Relaxed structures from a DFT study of interstitial Cl at the Cd core of the 30° Shockley partial in CdTe (F-43m)

They can include metastable forms and reference structures, such as a clean host or a free molecule. Learned potentials proposed many of the starting structures, and made any amorphous part.

The defect in the dipole's cell (Cd288ClTe288, charge -1), relaxed in r2SCAN:
577
Lattice="24.8616 -22.7179 1.0841 23.4425 22.7179 -1.3517 0 0 18.5481" pbc="T T T"
Cd 33.183 11.857 -0.663
Te 30.519 10.881 -0.554
Te 27.884 7.085 -0.472
Cd 22.485 8.002 -0.46
Cd 30.543 8.053 -0.541
Te 22.476 10.847 -0.488
Cd 17.082 11.776 -0.548
Cd 25.153 11.802 -0.491
Te 17.113 14.637 -0.527
Te 25.173 14.641 -0.453
Cd 19.806 15.566 -0.458
Cd 27.851 15.611 -0.5
Te 19.872 18.414 -0.358
Te 27.899 18.443 -0.406
Cd 22.566 19.375 -0.351
Cd 25.502 0.464 -0.166
Cd 17.446 0.374 -0.059
Te 20.349 -4.259 0.127
Cd 23.007 -3.316 0.053
Cd 31.098 -3.349 0.101
Te 36.636 -4.163 0.216
Cd 36.604 -7.042 0.332
Te 17.762 -8.048 0.353
Cd 15.044 -3.253 0.351
Cd 12.418 -7.085 0.624
Cd 39.349 -3.279 0.632
Te 9.74 -8.046 0.738
Te 12.4 -4.289 0.698
Cd 7.139 -3.287 0.858
Te 47.599 -0.498 0.879
Te 39.581 -0.437 0.913
Te 7.242 -0.454 0.973
Cd 44.948 0.465 0.954
Cd 4.609 0.501 1.102
Te 4.879 3.335 1.341
Cd 7.6 4.258 1.345
Cd 39.906 4.306 1.358
Te 7.659 7.111 1.445
Te 39.913 7.125 1.423
Cd 37.044 0.607 1.614
Te 13.118 3.176 1.618
Te 37.219 3.401 1.61
Cd 10.376 7.989 1.552
Cd 34.545 8.103 1.63
Te 34.533 10.918 1.646
Cd 13.07 11.807 1.637
Te 15.76 7.038 1.729
Te 34.498 -0.508 1.811
Cd 15.775 4.171 1.778
Te 31.899 7.101 1.769
Cd 18.438 7.981 1.812
Cd 26.526 8.027 1.846
Te 18.441 10.838 1.772
Te 26.503 10.863 1.825
Cd 21.121 11.783 1.827
Cd 29.174 11.829 1.769
Te 29.181 14.659 1.812
Te 21.26 3.3 1.923
Te 29.304 3.287 1.933
Cd 23.926 4.238 1.949
Cd 31.942 4.272 1.861
Te 23.855 7.078 1.864
Te 21.151 14.63 1.859
Cd 23.834 15.586 1.867
Cd 26.578 19.401 1.918
Cd 13.594 0.303 1.99
Te 23.893 18.427 1.961
Cd 29.506 0.458 2.135
Te 26.849 -0.495 2.164
Cd 21.499 0.471 2.161
Te 18.865 -0.492 2.254
Te 24.37 -4.263 2.376
Te 32.5 -4.263 2.427
Cd 27.04 -3.328 2.36
Te 21.716 -19.42 2.541
Cd 24.397 -18.446 2.463
Te 24.473 -15.608 2.542
Cd 27.159 -14.658 2.51
Te 27.177 -11.815 2.529
Cd 29.865 -10.883 2.54
Te 21.776 -8.04 2.547
Te 29.849 -8.037 2.49
Cd 24.447 -7.097 2.485
Cd 32.536 -7.113 2.547
Cd 19.004 -3.315 2.454
Cd 35.19 -3.248 2.486
Cd 19.149 -14.647 2.642
Te 35.248 -11.861 2.618
Cd 21.812 -10.87 2.578
Te 16.368 -4.297 2.634
Te 19.138 -11.823 2.678
Te 37.941 -8.041 2.658
Cd 16.419 -7.107 2.68
Cd 13.772 -10.869 2.862
Te 13.753 -8.057 2.923
Cd 40.627 -7.106 2.867
Te 40.679 -4.245 2.958
Cd 11.124 -3.285 3.043
Cd 43.397 -3.344 3.047
Cd 8.414 -7.085 3.065
Te 8.442 -4.266 3.157
Te 11.19 -0.48 3.333
Te 43.593 -0.502 3.252
Cd 8.583 0.534 3.273
Te 3.278 -0.475 3.41
Cd 40.903 0.413 3.351
Cd 0.63 0.481 3.47
Te 41.17 3.26 3.646
Te 8.952 3.344 3.67
Cl 37.285 -0.754 3.807
Cd 38.589 8.084 3.757
Cd 11.72 4.18 3.865
Cd 35.891 4.358 3.944
Te 11.702 7.048 3.894
Te 35.906 7.167 3.93
Cd 14.397 7.962 4.043
Te 14.405 10.835 3.969
Cd 33.184 11.857 3.972
Te 17.207 3.28 4.14
Te 19.812 7.071 4.144
Cd 30.546 8.051 4.088
Te 22.476 10.853 4.147
Te 30.52 10.879 4.08
Cd 17.087 11.778 4.084
Cd 25.153 11.805 4.144
Te 17.119 14.635 4.091
Cd 27.85 15.613 4.136
Te 33.304 3.272 4.151
Cd 19.874 4.223 4.23
Cd 27.956 4.249 4.246
Te 27.885 7.084 4.162
Cd 22.488 8.009 4.177
Te 25.172 14.644 4.18
Cd 19.808 15.573 4.178
Te 27.898 18.446 4.225
Cd 33.549 0.426 4.337
Te 25.298 3.297 4.276
Te 19.873 18.421 4.278
Cd 22.566 19.38 4.286
Te 14.903 -0.512 4.5
Te 22.858 -0.486 4.488
Te 30.871 -0.502 4.459
Cd 25.506 0.467 4.471
Cd 17.52 0.469 4.575
Cd 28.411 -18.442 4.747
Te 28.41 -4.266 4.69
Cd 23.018 -3.316 4.692
Cd 31.089 -3.337 4.712
Te 25.716 -19.401 4.774
Te 28.494 -15.598 4.825
Cd 25.828 -10.877 4.846
Te 25.802 -8.038 4.806
Cd 28.482 -7.107 4.801
Te 20.364 -4.269 4.771
Te 36.62 -4.223 4.833
Cd 20.394 -18.462 4.865
Te 20.463 -15.627 4.948
Cd 23.14 -14.66 4.865
Cd 31.194 -14.671 4.852
Te 23.149 -11.824 4.892
Te 31.214 -11.819 4.862
Cd 33.916 -10.914 4.938
Te 33.914 -8.051 4.87
Cd 20.428 -7.094 4.87
Cd 17.798 -10.876 5.005
Te 17.768 -8.058 4.993
Cd 36.594 -7.077 4.968
Cd 15.026 -3.289 4.951
Te 15.122 -11.817 5.164
Cd 12.42 -7.096 5.257
Cd 39.31 -3.274 5.276
Te 9.739 -8.043 5.375
Te 12.395 -4.29 5.355
Cd 7.139 -3.291 5.486
Te 47.601 -0.494 5.514
Te 7.256 -0.456 5.596
Cd 44.943 0.462 5.579
Cd 4.622 0.503 5.732
Cd 12.496 0.298 5.832
Te 39.976 -0.521 5.895
Cd 37.417 0.576 6.049
Te 4.888 3.336 5.974
Cd 7.614 4.251 6.002
Cd 39.929 4.317 5.967
Te 7.663 7.105 6.09
Te 39.93 7.135 6.06
Te 13.032 3.167 6.184
Te 37.269 3.376 6.223
Cd 10.384 7.965 6.236
Cd 34.545 8.102 6.25
Te 34.535 10.916 6.278
Cd 13.065 11.795 6.279
Cd 15.74 4.078 6.434
Cd 31.958 4.262 6.449
Te 15.735 6.975 6.369
Te 31.902 7.093 6.396
Te 18.43 10.818 6.406
Cd 29.172 11.827 6.402
Te 29.177 14.656 6.446
Te 23.857 7.081 6.498
Cd 18.403 7.956 6.45
Cd 26.527 8.028 6.477
Te 26.501 10.864 6.459
Cd 21.109 11.771 6.463
Te 21.148 14.621 6.492
Cd 23.83 15.582 6.502
Te 21.265 3.3 6.563
Te 29.313 3.292 6.568
Cd 23.929 4.241 6.583
Te 23.897 18.424 6.593
Cd 26.583 19.402 6.554
Te 26.861 -0.491 6.797
Te 34.894 -0.467 6.756
Cd 21.508 0.469 6.792
Cd 29.515 0.462 6.754
Te 18.874 -0.485 6.884
Te 24.378 -4.258 7.019
Te 32.492 -4.256 7.048
Cd 27.048 -3.324 7
Cd 24.391 -18.448 7.095
Cd 27.158 -14.656 7.143
Te 29.853 -8.03 7.125
Cd 24.451 -7.092 7.122
Cd 18.988 -3.313 7.073
Cd 35.175 -3.305 7.078
Te 21.71 -19.421 7.176
Te 24.473 -15.609 7.175
Te 27.178 -11.812 7.163
Cd 21.817 -10.864 7.215
Cd 29.865 -10.878 7.173
Te 21.78 -8.035 7.189
Cd 32.542 -7.11 7.169
Cd 19.165 -14.64 7.275
Te 35.247 -11.879 7.269
Te 19.144 -11.817 7.316
Te 37.948 -8.056 7.295
Cd 16.419 -7.092 7.307
Te 16.355 -4.286 7.263
Cd 13.773 -10.866 7.489
Cd 40.647 -7.161 7.507
Te 13.756 -8.054 7.559
Te 40.703 -4.31 7.579
Cd 8.408 -7.086 7.703
Cd 43.402 -3.376 7.7
Cd 11.083 -3.224 7.671
Te 8.425 -4.27 7.794
Cd 8.649 0.427 7.91
Te 3.287 -0.474 8.04
Te 43.774 -0.544 7.973
Cd 0.637 0.483 8.103
Te 11.235 -0.493 8.159
Cd 41.223 0.574 8.175
Te 8.933 3.282 8.318
Te 41.216 3.381 8.316
Cd 38.587 8.096 8.377
Cd 11.705 4.036 8.525
Cd 35.898 4.35 8.523
Te 11.71 6.952 8.549
Te 35.911 7.161 8.55
Te 14.401 10.818 8.607
Cd 33.183 11.856 8.602
Cd 14.379 7.944 8.669
Cd 30.545 8.05 8.71
Te 30.519 10.878 8.712
Cd 17.087 11.753 8.725
Te 17.127 14.611 8.743
Te 17.191 3.23 8.783
Te 33.295 3.317 8.789
Te 19.805 7.06 8.774
Te 27.883 7.089 8.796
Cd 22.48 8.004 8.808
Te 22.473 10.849 8.782
Cd 25.149 11.804 8.778
Te 25.171 14.643 8.816
Cd 19.817 15.55 8.82
Cd 27.848 15.614 8.77
Te 25.298 3.301 8.91
Cd 19.842 4.209 8.855
Cd 27.954 4.255 8.871
Te 19.893 18.397 8.922
Te 27.898 18.446 8.863
Cd 22.585 19.369 8.927
Te 14.856 -0.565 8.963
Cd 33.484 0.498 9.016
Te 22.856 -0.481 9.125
Te 30.862 -0.505 9.092
Cd 25.505 0.47 9.098
Cd 17.437 0.374 9.207
Te 28.424 -4.258 9.329
Cd 23.011 -3.312 9.329
Te 25.717 -19.399 9.407
Cd 28.413 -18.441 9.376
Te 25.811 -8.028 9.443
Cd 28.491 -7.1 9.438
Te 20.353 -4.256 9.402
Te 36.625 -4.186 9.449
Cd 31.107 -3.341 9.352
Cd 20.461 -18.419 9.517
Te 28.492 -15.595 9.459
Cd 31.188 -14.659 9.485
Cd 23.168 -14.641 9.503
Te 23.162 -11.808 9.529
Te 31.216 -11.807 9.496
Cd 25.841 -10.866 9.483
Te 33.919 -8.023 9.503
Cd 20.426 -7.081 9.506
Te 20.489 -15.592 9.589
Cd 17.799 -10.865 9.638
Cd 33.914 -10.887 9.567
Te 17.765 -8.047 9.625
Cd 36.606 -7.065 9.586
Cd 15.042 -3.254 9.622
Te 15.122 -11.806 9.796
Cd 12.417 -7.086 9.892
Cd 39.346 -3.398 9.892
Te 9.739 -8.046 10.008
Te 12.398 -4.289 9.968
Cd 7.138 -3.285 10.13
Te 7.244 -0.452 10.246
Te 47.682 -0.51 10.185
Te 39.639 -0.524 10.299
Cd 45.055 0.473 10.293
Cd 4.612 0.504 10.371
Te 4.878 3.338 10.611
Cd 7.599 4.259 10.617
Cd 39.96 4.393 10.648
Te 7.659 7.113 10.718
Te 39.929 7.195 10.702
Cd 37.258 0.76 10.816
Cd 10.376 7.989 10.827
Te 13.117 3.175 10.892
Te 37.258 3.515 10.885
Cd 34.549 8.102 10.871
Te 34.536 10.917 10.909
Cd 13.07 11.803 10.912
Te 15.759 7.036 11.007
Te 31.898 7.118 11.031
Cd 29.171 11.835 11.031
Cd 15.773 4.169 11.054
Cd 31.937 4.295 11.085
Te 23.85 7.085 11.132
Cd 18.439 7.974 11.09
Cd 26.519 8.034 11.108
Te 18.442 10.831 11.053
Te 26.5 10.87 11.094
Cd 21.124 11.772 11.104
Te 21.159 14.619 11.138
Te 29.18 14.663 11.081
Cd 23.841 15.577 11.145
Te 21.252 3.304 11.192
Te 29.304 3.302 11.198
Cd 23.915 4.245 11.21
Te 23.905 18.418 11.24
Cd 26.589 19.398 11.197
Cd 13.594 0.302 11.263
Te 26.854 -0.487 11.426
Te 34.869 -0.501 11.364
Cd 21.484 0.475 11.418
Cd 29.502 0.474 11.382
Te 18.854 -0.491 11.522
Cd 27.05 -3.319 11.636
Cd 24.426 -18.436 11.742
Te 24.38 -4.254 11.652
Te 32.501 -4.251 11.696
Cd 35.2 -3.36 11.74
Cd 19.002 -3.314 11.725
Te 21.746 -19.41 11.829
Te 24.485 -15.599 11.818
Cd 27.171 -14.65 11.785
Te 27.185 -11.807 11.802
Cd 29.872 -10.874 11.814
Te 21.784 -8.027 11.821
Te 29.857 -8.025 11.764
Cd 24.456 -7.087 11.759
Cd 32.547 -7.111 11.815
Cd 19.178 -14.617 11.914
Te 35.247 -11.859 11.893
Cd 21.825 -10.854 11.851
Te 37.945 -8.042 11.925
Te 16.367 -4.295 11.905
Te 19.149 -11.798 11.951
Cd 16.419 -7.105 11.951
Cd 13.772 -10.864 12.124
Cd 40.647 -7.155 12.139
Te 13.752 -8.052 12.193
Te 40.708 -4.292 12.224
Cd 8.414 -7.085 12.336
Cd 43.421 -3.364 12.32
Cd 11.124 -3.285 12.315
Te 8.441 -4.265 12.43
Te 43.621 -0.515 12.548
Cd 8.585 0.536 12.546
Te 11.191 -0.48 12.607
Cd 41 0.508 12.612
Te 3.315 -0.48 12.698
Cd 0.681 0.488 12.777
Te 8.952 3.346 12.943
Te 41.198 3.321 12.937
Cd 38.585 8.121 13.032
Cd 11.721 4.181 13.14
Cd 35.854 4.408 13.214
Te 11.702 7.05 13.169
Te 35.899 7.207 13.198
Te 14.404 10.84 13.248
Cd 33.189 11.858 13.238
Cd 14.397 7.965 13.32
Cd 30.533 8.075 13.341
Te 30.517 10.898 13.346
Te 17.207 3.28 13.415
Te 33.272 3.332 13.417
Te 19.813 7.07 13.423
Te 27.877 7.098 13.428
Te 22.479 10.85 13.427
Cd 17.09 11.769 13.366
Cd 25.156 11.802 13.421
Te 17.123 14.628 13.381
Cd 27.854 15.61 13.412
Te 25.282 3.306 13.539
Cd 19.875 4.222 13.507
Cd 27.934 4.266 13.497
Cd 22.49 8.006 13.455
Te 25.176 14.641 13.46
Cd 19.816 15.559 13.455
Te 27.904 18.442 13.505
Cd 33.467 0.519 13.637
Te 19.887 18.408 13.552
Cd 22.581 19.374 13.563
Te 22.83 -0.487 13.748
Te 30.848 -0.497 13.713
Cd 25.467 0.476 13.708
Te 14.903 -0.511 13.773
Cd 17.52 0.47 13.85
Cd 28.428 -18.435 14.025
Te 20.361 -4.265 14.043
Te 28.422 -4.255 13.966
Cd 23.016 -3.315 13.965
Cd 31.103 -3.331 13.998
Te 25.734 -19.394 14.058
Cd 20.44 -18.433 14.148
Te 28.502 -15.591 14.101
Cd 31.201 -14.662 14.127
Cd 23.157 -14.647 14.14
Te 31.22 -11.81 14.136
Cd 25.838 -10.868 14.12
Te 25.811 -8.029 14.08
Te 33.919 -8.034 14.146
Cd 20.43 -7.089 14.143
Cd 28.49 -7.098 14.076
Te 36.621 -4.194 14.111
Te 20.476 -15.604 14.225
Te 23.158 -11.812 14.166
Cd 33.921 -10.902 14.212
Cd 36.604 -7.076 14.231
Cd 15.026 -3.289 14.224
Cd 17.802 -10.864 14.279
Te 17.768 -8.048 14.266
Te 15.12 -11.786 14.439
Cd 12.421 -7.095 14.53
Cd 39.336 -3.381 14.542
Te 9.74 -8.043 14.646
Te 12.395 -4.289 14.628
Cd 7.144 -3.292 14.763
Te 47.615 -0.5 14.795
Te 7.271 -0.457 14.877
Te 39.593 -0.509 14.893
Cd 44.97 0.47 14.868
Cd 4.641 0.505 15.025
Cd 12.497 0.299 15.106
Te 4.896 3.338 15.255
Cd 7.621 4.255 15.278
Cd 39.951 4.374 15.264
Te 39.924 7.179 15.335
Te 7.667 7.11 15.366
Cd 37.215 0.761 15.485
Te 13.034 3.168 15.458
Te 37.244 3.516 15.528
Cd 10.387 7.972 15.51
Cd 34.54 8.117 15.532
Te 15.737 6.976 15.645
Te 34.533 10.931 15.554
Cd 13.064 11.814 15.554
Cd 15.742 4.078 15.71
Cd 31.901 4.331 15.707
Te 31.883 7.146 15.66
Cd 18.406 7.956 15.73
Te 18.431 10.82 15.69
Te 26.505 10.864 15.737
Cd 21.113 11.769 15.742
Cd 29.176 11.827 15.68
Te 29.181 14.655 15.724
Te 21.267 3.299 15.84
Te 29.278 3.31 15.822
Te 23.86 7.079 15.776
Cd 26.53 8.028 15.756
Te 21.15 14.619 15.775
Cd 23.833 15.58 15.781
Cd 26.586 19.398 15.832
Cd 23.931 4.24 15.862
Te 23.899 18.422 15.876
Te 26.785 -0.5 16.039
Te 34.82 -0.506 15.965
Cd 29.412 0.48 15.965
Cd 21.508 0.469 16.068
Te 18.874 -0.484 16.16
Te 24.372 -4.261 16.291
Te 32.495 -4.249 16.336
Cd 18.987 -3.312 16.347
Cd 27.043 -3.326 16.274
Cd 24.409 -18.44 16.377
Cd 27.164 -14.652 16.42
Te 27.181 -11.809 16.439
Cd 29.869 -10.875 16.45
Te 29.855 -8.027 16.401
Cd 24.45 -7.094 16.396
Cd 35.192 -3.359 16.41
Te 21.728 -19.417 16.457
Te 24.477 -15.603 16.454
Te 35.25 -11.87 16.543
Cd 21.821 -10.86 16.489
Te 21.779 -8.032 16.462
Cd 32.544 -7.108 16.454
Te 16.354 -4.283 16.538
Cd 19.17 -14.624 16.553
Te 19.145 -11.805 16.591
Te 37.939 -8.032 16.574
Cd 16.42 -7.088 16.584
Cd 13.772 -10.856 16.774
Te 13.755 -8.046 16.836
Cd 40.64 -7.14 16.779
Te 40.695 -4.28 16.867
Cd 11.087 -3.225 16.947
Cd 8.413 -7.089 16.978
Cd 43.407 -3.364 16.952
Te 8.43 -4.272 17.071
Te 43.622 -0.518 17.163
Cd 8.658 0.428 17.193
Cd 41.009 0.508 17.208
Te 3.285 -0.477 17.32
Te 11.244 -0.493 17.437
Cd 0.637 0.482 17.388
Te 8.937 3.283 17.594
Te 41.189 3.323 17.558
Cd 38.58 8.097 17.676
Cd 11.708 4.04 17.799
Te 11.712 6.956 17.822
Te 35.894 7.187 17.841
Cd 35.863 4.38 17.886
Cd 14.381 7.952 17.941
Te 14.401 10.827 17.877
Te 33.236 3.383 18.025
Cd 33.234 0.581 18.087
Te 17.196 3.229 18.059
Cd 19.848 4.207 18.135
Te 19.81 7.058 18.051
Te 14.865 -0.563 18.242
Te 25.297 3.295 18.19
Cd 27.953 4.251 18.159
Te 30.688 -0.533 18.292
Te 22.851 -0.485 18.404
Te 28.411 -4.27 18.602
Te 25.721 -19.401 18.689
Cd 28.416 -18.44 18.656
Te 28.493 -15.595 18.736
Te 25.803 -8.039 18.717
Cd 28.482 -7.11 18.715
Cd 20.425 -18.437 18.78
Cd 23.151 -14.652 18.778
Cd 31.189 -14.658 18.76
Te 23.153 -11.818 18.804
Te 31.218 -11.806 18.772
Cd 25.833 -10.876 18.759
Cd 33.915 -10.881 18.843
Te 33.922 -8.018 18.783
Cd 20.423 -7.084 18.782
Te 20.472 -15.608 18.862
Cd 17.797 -10.867 18.918
Te 15.12 -11.805 19.077
